Relaxed structures from a DFT study of an O vacancy holding one H in amorphous In2O3

They can include metastable forms and reference structures, such as a clean host or a free molecule. Learned potentials proposed many of the starting structures, and made any amorphous part.

A periodic cell (HIn72O107, charge +1), relaxed in HSE06:
180
Lattice="13.4625 0 0 0 13.4625 0 0 0 13.4625" pbc="T T T"
In 5.398 3.24 0.045
O 4.025 8.317 0.123
In 0.669 2.893 0.236
O 11.716 6.837 0.28
O 7.272 7.079 0.292
O 12.441 9.484 0.337
O 3.047 11.114 0.519
In 6.884 13.372 0.456
O 9.566 4.529 0.624
O 1.068 7.135 0.741
In 12.426 0.091 0.816
O 12.533 4.199 0.793
In 4.905 10.305 0.829
O 10.871 1.614 0.881
In 5.318 6.665 0.862
In 8.347 10.615 0.91
O 5.372 1.302 0.973
O 8.15 1.545 1.116
O 0.269 11.909 1.095
In 10.783 8.363 1.28
O 6.642 4.169 1.428
O 2.4 3.307 1.509
O 2.949 0.28 1.617
In 8.178 5.777 1.622
O 3.412 6.196 1.653
In 12.934 6.073 1.839
O 5.779 12.008 1.778
O 0.016 1.739 1.916
In 2.616 8.199 1.908
O 8.38 12.383 1.925
In 9.682 0.442 2.262
In 2.11 11.839 2.277
In 11.682 2.897 2.438
In 12.887 10.153 2.381
O 9.58 7.17 2.531
O 4.611 9.166 2.614
O 1.484 9.834 2.589
In 7.806 2.896 2.691
O 10.652 10.013 2.68
In 4.76 0.209 2.804
O 6.25 6.45 2.798
O 7.73 9.792 2.835
O 11.489 13.025 2.819
In 1.946 1.72 2.89
O 12.643 7.987 2.878
In 2.76 4.751 2.973
O 0.898 5.646 3.263
O 9.765 2.2 3.42
O 11.843 4.8 3.418
O 8.342 4.821 3.571
In 6.333 8.342 3.558
O 1.311 13.314 3.65
In 7.135 11.666 3.734
O 3.635 11.766 3.761
O 6.411 0.121 3.991
O 6.32 2.899 4.07
O 2.594 7.926 4.101
In 9.514 8.663 4.105
O 3.591 1.254 4.324
In 10.116 5.493 4.339
O 12.849 11.192 4.329
In 12.941 0.106 4.416
O 12.427 2.223 4.434
O 1.852 3.313 4.365
In 6.292 4.958 4.421
In 0.539 7.652 4.393
In 10.725 11.542 4.375
O 4.154 4.938 4.504
In 3.815 9.757 4.57
In 0.062 4.324 4.799
O 8.835 12.31 4.81
O 7.771 7.997 5.029
O 10.652 7.193 5.26
O 5.017 8 5.334
O 5.861 10.589 5.258
In 2.804 12.943 5.252
In 6.677 1.464 5.532
In 10.651 2 5.622
O 10.269 9.93 5.613
In 3.396 6.562 5.659
O 11.356 13.293 5.719
O 1.12 6.205 5.789
In 3.289 2.938 5.875
O 10.344 4.148 5.986
O 2.424 10.361 6.044
O 13.265 8.725 6.113
O 8.612 1.939 6.185
In 0.292 10.79 6.222
O 0.969 12.799 6.286
O 6.836 4.689 6.461
In 6.627 8.838 6.517
O 13.12 4.077 6.746
O 5.085 2.251 6.762
In 11.229 8.494 6.755
In 8.83 12.629 6.931
O 3.947 12.828 7.039
O 6.781 13.386 7.047
O 1.976 1.89 7.135
O 3.74 4.834 7.145
In 8.593 3.843 7.2
In 5.7 11.557 7.248
O 2.936 7.54 7.44
O 7.698 10.726 7.41
In 11.505 4.983 7.639
In 0.69 7.227 7.589
O 11.534 1.801 7.674
In 2.899 9.63 7.941
In 11.682 13.143 7.907
In 5.475 4.001 7.988
O 4.999 9.667 7.951
O 12.661 11.217 8.048
In 0.196 2.565 8.081
O 12.103 6.941 8.089
In 1.997 13.377 8.082
In 5.201 0.688 8.344
O 9.566 5.434 8.263
O 7.34 8.091 8.35
O 10.385 8.858 8.604
O 1.115 8.918 8.752
O 0.124 0.433 8.894
O 1.166 5.711 8.936
In 3.15 6.013 8.912
O 8.878 2.699 8.962
In 8.725 9.886 8.959
O 2.242 11.41 9.101
O 12.241 3.877 9.32
O 5.698 2.33 9.423
O 6.864 4.828 9.363
In 8.189 6.449 9.384
O 3.403 0.667 9.52
O 5.624 12.26 9.459
In 5.744 8.685 9.721
In 10.745 2.497 9.766
In 0.253 10.412 9.802
O 4.091 4.449 9.922
H 10.715 11.421 9.868
O 1.223 2.843 9.966
In 11.281 7.52 10.005
O 4.186 7.362 10.131
O 11.203 0.527 10.359
In 3.228 2.585 10.407
In 7.451 2.73 10.404
In 0.358 4.75 10.529
O 10.027 11.217 10.516
In 3.738 12.112 10.452
O 7.47 9.749 10.584
In 13.301 0.359 10.909
O 6.714 7.134 10.927
O 9.438 7.208 10.919
O 12.28 9.066 11
O 4.54 10.103 10.976
In 5.627 5.368 11.079
O 12.403 6.171 11.273
O 13.139 11.745 11.336
In 6.453 11.326 11.454
O 1.83 6.93 11.627
In 3.191 8.535 11.62
In 9.708 13.141 11.628
O 8.542 1.403 11.669
O 10.549 3.473 11.659
O 1.408 9.613 11.748
O 2.346 12.911 11.825
O 6.745 3.776 11.999
In 7.999 8.249 12.189
O 3.855 2.307 12.338
O 1.305 4.271 12.345
In 11.409 10.54 12.292
O 5.274 12.749 12.368
In 0.033 7.9 12.452
O 8.052 12.198 12.574
O 0.037 1.138 12.737
In 11.184 5.096 12.754
In 1.311 11.369 12.794
O 4.555 5.269 12.902
O 10.966 12.403 13.13
In 3.703 0.41 13.159
In 9.339 2.654 13.172
In 2.458 5.733 13.198
O 9.582 9.368 13.238
O 6.68 9.928 13.238

A periodic cell (HIn72O107, charge +1), relaxed in r2SCAN:
180
Lattice="13.4625 0 0 0 13.4625 0 0 0 13.4625" pbc="T T T"
In 5.362 3.223 0.149
O 4.016 8.295 0.068
In 0.682 2.902 0.245
O 11.712 6.839 0.208
O 7.274 6.974 0.203
O 12.438 9.512 0.278
O 2.99 11.045 0.521
In 6.851 13.357 0.461
O 9.571 4.512 0.64
O 12.496 4.187 0.717
O 1.082 7.163 0.673
In 12.397 0.102 0.821
In 4.894 10.295 0.759
O 10.825 1.636 0.869
In 5.324 6.697 0.853
In 8.386 10.623 0.864
O 5.331 1.269 1.008
O 8.103 1.546 1.119
O 0.25 11.92 1.132
In 10.802 8.352 1.26
O 2.478 3.245 1.485
O 6.605 4.158 1.519
O 2.915 0.247 1.625
In 8.172 5.763 1.625
O 3.422 6.206 1.645
In 12.943 6.048 1.753
O 5.755 11.974 1.779
O 0.008 1.76 1.926
In 2.601 8.214 1.896
O 8.358 12.375 1.924
In 9.665 0.433 2.253
In 12.859 10.189 2.347
In 2.096 11.818 2.302
In 11.649 2.899 2.417
O 9.595 7.144 2.524
O 4.573 9.168 2.577
O 1.445 9.821 2.637
In 7.783 2.863 2.749
O 10.645 10.037 2.662
In 4.742 0.176 2.828
O 6.271 6.49 2.773
O 12.602 7.976 2.783
O 7.769 9.77 2.808
In 1.935 1.704 2.909
In 2.772 4.721 2.935
O 11.487 13.05 2.855
O 0.913 5.628 3.171
O 11.858 4.802 3.37
O 9.735 2.169 3.469
O 8.349 4.811 3.591
In 6.316 8.391 3.554
In 7.121 11.659 3.688
O 1.306 13.307 3.688
O 3.645 11.763 3.774
O 6.465 0.163 3.945
O 2.552 7.907 4.091
In 9.485 8.705 4.079
O 6.322 2.932 4.166
O 3.616 1.244 4.35
In 10.144 5.566 4.259
In 0.469 7.655 4.336
O 12.415 2.213 4.439
O 1.866 3.309 4.361
In 6.305 5.023 4.403
O 12.854 11.202 4.352
In 10.741 11.55 4.357
In 12.94 0.092 4.508
O 4.164 4.898 4.484
In 3.792 9.741 4.596
In 0.06 4.32 4.772
O 8.831 12.316 4.768
O 7.777 7.931 4.996
O 10.668 7.256 5.212
O 5.911 10.567 5.201
O 5.005 7.989 5.293
In 2.788 12.926 5.283
In 6.71 1.438 5.559
In 10.655 2.009 5.649
In 3.389 6.539 5.591
O 0.97 6.152 5.71
O 10.199 9.986 5.653
In 3.374 2.942 5.846
O 11.311 13.287 5.815
O 10.394 4.215 5.942
O 13.182 8.721 6.066
O 2.446 10.391 6.097
O 8.606 2.034 6.295
In 0.304 10.751 6.265
O 0.935 12.798 6.328
O 6.812 4.841 6.478
In 6.663 8.76 6.53
O 13.131 3.946 6.728
O 5.172 2.281 6.834
In 11.137 8.503 6.786
In 8.871 12.388 6.873
O 3.991 12.837 7.036
O 2.092 1.85 7.119
In 8.603 4.025 7.072
O 3.753 4.843 7.137
O 6.853 13.354 7.056
In 5.737 11.535 7.217
O 2.814 7.53 7.289
In 0.636 7.234 7.511
O 7.702 10.563 7.474
O 11.424 1.8 7.739
In 11.587 4.928 7.657
O 5.006 9.7 7.871
In 5.514 4.082 8.024
In 2.925 9.545 8.028
In 11.741 13.166 8.04
In 0.387 2.615 8.131
O 12.058 6.934 8.069
O 12.612 11.219 8.06
In 2.05 13.332 8.104
H 8.817 1.779 8.21
O 6.935 7.647 8.233
In 5.225 0.667 8.356
O 9.641 5.293 8.386
O 10.048 8.612 8.584
O 1.011 8.963 8.634
O 1.168 5.697 8.833
O 0.2 0.515 8.913
O 8.873 2.506 8.866
In 3.154 6.097 8.871
In 9.016 10.3 9.119
O 2.25 11.389 9.154
In 8.212 6.487 9.341
O 12.374 3.847 9.365
O 7.058 4.66 9.446
O 5.615 2.332 9.524
O 5.675 12.263 9.465
O 3.432 0.635 9.558
In 5.763 8.723 9.64
In 10.859 2.486 9.796
O 3.87 7.856 9.753
In 0.199 10.397 9.803
O 1.447 2.968 9.941
O 4.239 4.627 9.915
In 11.212 7.468 9.992
O 11.302 0.509 10.334
In 3.431 2.63 10.364
In 7.44 2.655 10.435
In 0.488 4.833 10.548
O 7.508 9.703 10.492
In 3.757 12.121 10.513
O 10.076 11.248 10.619
In 13.451 0.311 10.946
O 6.571 7.15 10.916
O 12.242 9.028 10.927
O 9.405 7.051 11.001
O 4.59 10.163 11.052
In 5.829 5.259 11.19
O 12.41 6.155 11.233
In 6.484 11.306 11.424
O 13.129 11.726 11.362
O 1.865 6.867 11.525
O 8.569 1.341 11.61
O 10.351 3.531 11.554
In 3.177 8.577 11.581
In 9.755 13.084 11.589
O 1.364 9.577 11.72
O 2.241 12.935 11.837
O 6.87 3.651 12.144
In 7.968 8.239 12.153
In 11.339 10.537 12.215
O 3.903 2.321 12.337
O 1.347 4.279 12.376
In 0.002 7.891 12.4
O 5.205 12.714 12.364
O 8.025 12.193 12.598
O 13.452 1.181 12.745
In 11.118 5.105 12.682
In 1.251 11.322 12.816
O 4.603 5.232 12.914
In 3.653 0.426 13.161
In 9.233 2.667 13.151
In 2.504 5.764 13.173
O 9.577 9.316 13.218
O 6.7 9.88 13.219
O 10.934 12.397 13.2

A periodic cell (HIn72O107, charge +1), relaxed in HSE06:
180
Lattice="13.4625 0 0 0 13.4625 0 0 0 13.4625" pbc="T T T"
In 5.37 3.229 0.057
O 3.991 8.331 0.1
In 0.642 2.914 0.243
O 11.71 6.862 0.27
O 7.26 7.091 0.29
O 12.398 9.522 0.29
O 3.049 11.23 0.477
In 6.911 13.378 0.498
O 9.539 4.541 0.601
O 1.061 7.14 0.722
In 12.399 0.103 0.804
O 12.502 4.219 0.772
In 5.303 6.693 0.836
In 4.863 10.31 0.791
O 5.368 1.251 0.923
O 10.86 1.645 0.92
In 8.296 10.619 0.873
O 8.159 1.562 1.114
O 0.253 11.931 1.098
In 10.766 8.385 1.258
O 2.397 3.312 1.506
O 6.605 4.151 1.459
O 2.94 0.31 1.622
In 8.156 5.781 1.612
O 3.41 6.207 1.643
O 5.765 12.004 1.746
In 12.934 6.079 1.816
O 0.007 1.757 1.925
In 2.598 8.193 1.912
O 8.379 12.382 1.912
In 9.681 0.438 2.28
In 12.885 10.161 2.343
In 2.093 11.869 2.272
In 11.685 2.892 2.469
O 9.598 7.157 2.536
O 1.486 9.858 2.518
O 4.593 9.178 2.591
In 7.812 2.898 2.703
O 10.662 10.008 2.695
In 4.754 0.201 2.796
O 6.245 6.468 2.775
O 7.725 9.798 2.804
O 11.488 13.04 2.85
In 1.933 1.734 2.896
O 12.653 7.996 2.858
In 2.751 4.757 2.96
O 0.897 5.657 3.251
O 11.863 4.798 3.411
O 9.739 2.173 3.475
In 6.328 8.364 3.544
O 8.347 4.829 3.563
In 7.125 11.658 3.72
O 3.636 11.776 3.746
O 1.301 13.331 3.66
O 6.446 0.144 3.942
O 6.357 2.905 4.114
O 2.56 7.948 4.103
In 9.524 8.687 4.105
O 3.602 1.259 4.317
In 10.137 5.553 4.268
O 12.867 11.191 4.318
O 1.858 3.32 4.372
In 6.271 4.978 4.373
In 0.505 7.659 4.406
In 10.752 11.543 4.361
In 12.941 0.102 4.479
O 12.414 2.21 4.463
O 4.145 4.955 4.48
In 3.826 9.766 4.57
In 0.077 4.345 4.808
O 8.841 12.285 4.782
O 7.783 7.994 4.992
O 5.894 10.584 5.241
In 2.808 12.948 5.246
O 10.659 7.222 5.258
O 5.014 8.01 5.295
In 6.716 1.436 5.541
In 3.401 6.579 5.64
O 10.264 9.963 5.639
In 10.656 2.001 5.67
O 1.084 6.201 5.788
O 11.34 13.277 5.793
In 3.319 2.933 5.867
O 10.374 4.201 5.944
O 2.417 10.361 6.035
O 13.232 8.726 6.137
In 0.287 10.785 6.217
O 8.604 2.034 6.317
O 0.971 12.797 6.282
O 6.783 4.774 6.43
In 6.66 8.762 6.538
O 13.119 4.021 6.743
O 5.119 2.233 6.76
In 11.177 8.501 6.798
In 8.857 12.412 6.891
O 3.968 12.806 7.018
O 6.838 13.327 7.013
O 2.013 1.877 7.128
In 8.583 4.043 7.058
O 3.768 4.812 7.119
In 5.737 11.502 7.261
O 2.929 7.533 7.426
O 7.717 10.576 7.495
In 11.544 4.973 7.643
In 0.693 7.241 7.596
O 11.509 1.782 7.726
In 2.902 9.644 7.939
O 4.981 9.646 7.915
In 5.509 3.977 7.994
O 12.658 11.196 8.039
In 11.708 13.123 8.04
In 0.251 2.559 8.098
O 12.1 6.944 8.096
In 2.032 13.357 8.07
H 8.856 1.852 8.246
O 7.014 7.703 8.249
In 5.224 0.637 8.32
O 9.6 5.358 8.322
O 10.151 8.685 8.6
O 1.138 8.915 8.771
O 0.178 0.44 8.903
O 8.945 2.583 8.885
O 1.189 5.688 8.902
In 3.179 5.979 8.871
In 8.99 10.259 9.145
O 2.243 11.417 9.109
O 12.293 3.886 9.33
O 5.789 2.26 9.383
O 6.987 4.702 9.383
In 8.21 6.464 9.386
O 5.636 12.221 9.411
O 3.434 0.655 9.513
In 5.755 8.62 9.663
In 10.877 2.474 9.837
In 0.219 10.397 9.797
O 4.16 4.394 9.864
O 1.261 2.859 9.97
In 11.251 7.499 10.008
O 4.214 7.259 10.153
O 11.292 0.499 10.32
In 3.249 2.562 10.406
In 7.456 2.731 10.428
In 0.406 4.789 10.544
O 7.482 9.69 10.511
In 3.737 12.11 10.475
O 10.033 11.244 10.636
In 0.011 0.313 10.939
O 6.742 7.09 10.932
O 4.521 10.032 10.895
O 9.466 7.083 10.995
O 12.273 9.048 10.954
In 5.639 5.354 11.068
O 12.407 6.166 11.269
O 13.138 11.72 11.344
In 6.438 11.268 11.411
O 8.632 1.424 11.594
O 10.486 3.522 11.616
O 1.801 6.901 11.596
In 3.181 8.497 11.569
In 9.723 13.094 11.564
O 1.406 9.584 11.765
O 2.191 12.968 11.78
O 6.729 3.753 12.023
In 8.009 8.228 12.163
In 11.355 10.575 12.205
O 5.07 12.628 12.201
O 3.854 2.272 12.337
O 1.33 4.261 12.349
In 0.013 7.914 12.439
O 7.953 12.253 12.555
O 13.415 1.2 12.731
In 11.138 5.144 12.728
In 1.274 11.342 12.797
O 4.551 5.266 12.891
In 3.652 0.36 13.144
In 9.358 2.648 13.17
In 2.456 5.744 13.19
O 9.533 9.35 13.248
O 6.639 9.925 13.2
O 10.933 12.435 13.155
